Relaxed surfaces of SiGeLi2Pt4 (P4/mmm)

Miller indices refer to the conventional cell with roughly a = 4.2 Å, c = 6.1 Å. A slab's termination, or an adsorbate's site, needn't be the most stable one. Unless it was free, the lattice is the bulk crystal's, which may come from another functional.

A (001) slab with O added as an adsorbate (4 Ge, 8 Li, 1 O, 16 Pt and 4 Si atoms), relaxed in RPBE with the first 26 atoms held:
33
Lattice="5.664 0 0 0 5.664 0 0 0 28.2241" pbc="T T F"
Li 0 0 5.928
Ge 2.832 0 6.259
Pt 1.395 1.448 7.806
Pt 4.269 1.448 7.806
Pt 1.395 4.216 7.806
Pt 4.269 4.216 7.806
Si 0 0 9.31
Li 2.832 0 9.37
Si 2.832 2.832 9.36
Li 0 2.832 9.461
Pt 1.416 1.411 11.047
Pt 4.248 1.411 11.047
Pt 1.416 4.253 11.047
Pt 4.248 4.253 11.047
Li 0 0 12.871
Ge 2.832 0 12.868
Ge 0 2.832 12.856
Li 2.832 2.832 12.853
Pt 1.416 1.421 14.677
Pt 4.248 1.421 14.677
Pt 1.416 4.243 14.677
Pt 4.248 4.243 14.677
Li 2.832 0 16.263
Si 0 0 16.364
Li 0 2.832 16.354
Si 2.832 2.832 16.414
Pt 1.452 1.383 17.874
Pt 4.228 1.39 17.932
Pt 1.452 4.281 17.874
Pt 4.228 4.274 17.932
Ge 0.015 2.832 19.4
Li 2.475 2.832 20.462
O 0.692 2.832 20.985

A (001) slab with O added as an adsorbate (4 Ge, 8 Li, 1 O, 16 Pt and 4 Si atoms), relaxed in RPBE with the first 26 atoms held:
33
Lattice="5.664 0 0 0 5.664 0 0 0 28.2241" pbc="T T F"
Li 0 0 5.928
Ge 2.832 0 6.259
Pt 1.395 1.448 7.806
Pt 4.269 1.448 7.806
Pt 1.395 4.216 7.806
Pt 4.269 4.216 7.806
Si 0 0 9.31
Li 2.832 0 9.37
Si 2.832 2.832 9.36
Li 0 2.832 9.461
Pt 1.416 1.411 11.047
Pt 4.248 1.411 11.047
Pt 1.416 4.253 11.047
Pt 4.248 4.253 11.047
Li 0 0 12.871
Ge 2.832 0 12.868
Ge 0 2.832 12.856
Li 2.832 2.832 12.853
Pt 1.416 1.421 14.677
Pt 4.248 1.421 14.677
Pt 1.416 4.243 14.677
Pt 4.248 4.243 14.677
Li 2.832 0 16.263
Si 0 0 16.364
Li 0 2.832 16.354
Si 2.832 2.832 16.414
Pt 1.449 1.387 17.909
Pt 4.215 1.387 17.909
Pt 1.449 4.277 17.909
Pt 4.215 4.277 17.909
Ge 0 2.832 19.389
Li 2.832 2.832 20.292
O 0 2.832 21.09

A (001) slab (4 Ge, 8 Li, 16 Pt and 4 Si atoms), relaxed in RPBE with the first 26 atoms held:
32
Lattice="5.664 0 0 0 5.664 0 0 0 28.2241" pbc="T T F"
Li 0 0 5.928
Ge 2.832 0 6.259
Pt 1.395 1.448 7.806
Pt 4.269 1.448 7.806
Pt 1.395 4.216 7.806
Pt 4.269 4.216 7.806
Si 0 0 9.31
Li 2.832 0 9.37
Si 2.832 2.832 9.36
Li 0 2.832 9.461
Pt 1.416 1.411 11.047
Pt 4.248 1.411 11.047
Pt 1.416 4.253 11.047
Pt 4.248 4.253 11.047
Li 0 0 12.871
Ge 2.832 0 12.868
Ge 0 2.832 12.856
Li 2.832 2.832 12.853
Pt 1.416 1.421 14.677
Pt 4.248 1.421 14.677
Pt 1.416 4.243 14.677
Pt 4.248 4.243 14.677
Li 2.832 0 16.263
Si 0 0 16.364
Li 0 2.832 16.354
Si 2.832 2.832 16.414
Pt 1.438 1.384 17.926
Pt 4.225 1.384 17.926
Pt 1.438 4.28 17.926
Pt 4.225 4.28 17.926
Ge 5.663 2.832 19.475
Li 2.837 2.832 19.801

A (001) slab with CO added as an adsorbate (1 C, 4 Ge, 8 Li, 1 O, 16 Pt and 4 Si atoms), relaxed in RPBE with the first 26 atoms held:
34
Lattice="5.664 0 0 0 5.664 0 0 0 28.2241" pbc="T T F"
Li 0 0 5.928
Ge 2.832 0 6.259
Pt 1.395 1.448 7.806
Pt 4.269 1.448 7.806
Pt 1.395 4.216 7.806
Pt 4.269 4.216 7.806
Si 0 0 9.31
Li 2.832 0 9.37
Si 2.832 2.832 9.36
Li 0 2.832 9.461
Pt 1.416 1.411 11.047
Pt 4.248 1.411 11.047
Pt 1.416 4.253 11.047
Pt 4.248 4.253 11.047
Li 0 0 12.871
Ge 2.832 0 12.868
Ge 0 2.832 12.856
Li 2.832 2.832 12.853
Pt 1.416 1.421 14.677
Pt 4.248 1.421 14.677
Pt 1.416 4.243 14.677
Pt 4.248 4.243 14.677
Li 2.832 0 16.263
Si 0 0 16.364
Li 0 2.832 16.354
Si 2.832 2.832 16.414
Pt 1.44 1.384 17.921
Pt 4.224 1.384 17.921
Pt 1.44 4.28 17.922
Pt 4.224 4.28 17.922
Ge 0 2.831 19.458
Li 2.832 2.832 19.878
C 2.832 2.904 22.09
O 2.832 2.953 23.23

A (001) slab with CO added as an adsorbate (1 C, 4 Ge, 8 Li, 1 O, 16 Pt and 4 Si atoms), relaxed in RPBE with the first 26 atoms held:
34
Lattice="5.664 0 0 0 5.664 0 0 0 28.2241" pbc="T T F"
Li 0 0 5.928
Ge 2.832 0 6.259
Pt 1.395 1.448 7.806
Pt 4.269 1.448 7.806
Pt 1.395 4.216 7.806
Pt 4.269 4.216 7.806
Si 0 0 9.31
Li 2.832 0 9.37
Si 2.832 2.832 9.36
Li 0 2.832 9.461
Pt 1.416 1.411 11.047
Pt 4.248 1.411 11.047
Pt 1.416 4.253 11.047
Pt 4.248 4.253 11.047
Li 0 0 12.871
Ge 2.832 0 12.868
Ge 0 2.832 12.856
Li 2.832 2.832 12.853
Pt 1.416 1.421 14.677
Pt 4.248 1.421 14.677
Pt 1.416 4.243 14.677
Pt 4.248 4.243 14.677
Li 2.832 0 16.263
Si 0 0 16.364
Li 0 2.832 16.354
Si 2.832 2.832 16.414
Pt 4.279 1.398 17.878
Pt 4.261 4.267 17.878
Pt 1.455 4.298 18
Pt 1.527 1.464 18.44
Ge 5.458 2.836 19.638
C 1.804 5.579 19.64
Li 2.795 3.368 20.191
O 2.128 5.278 20.764
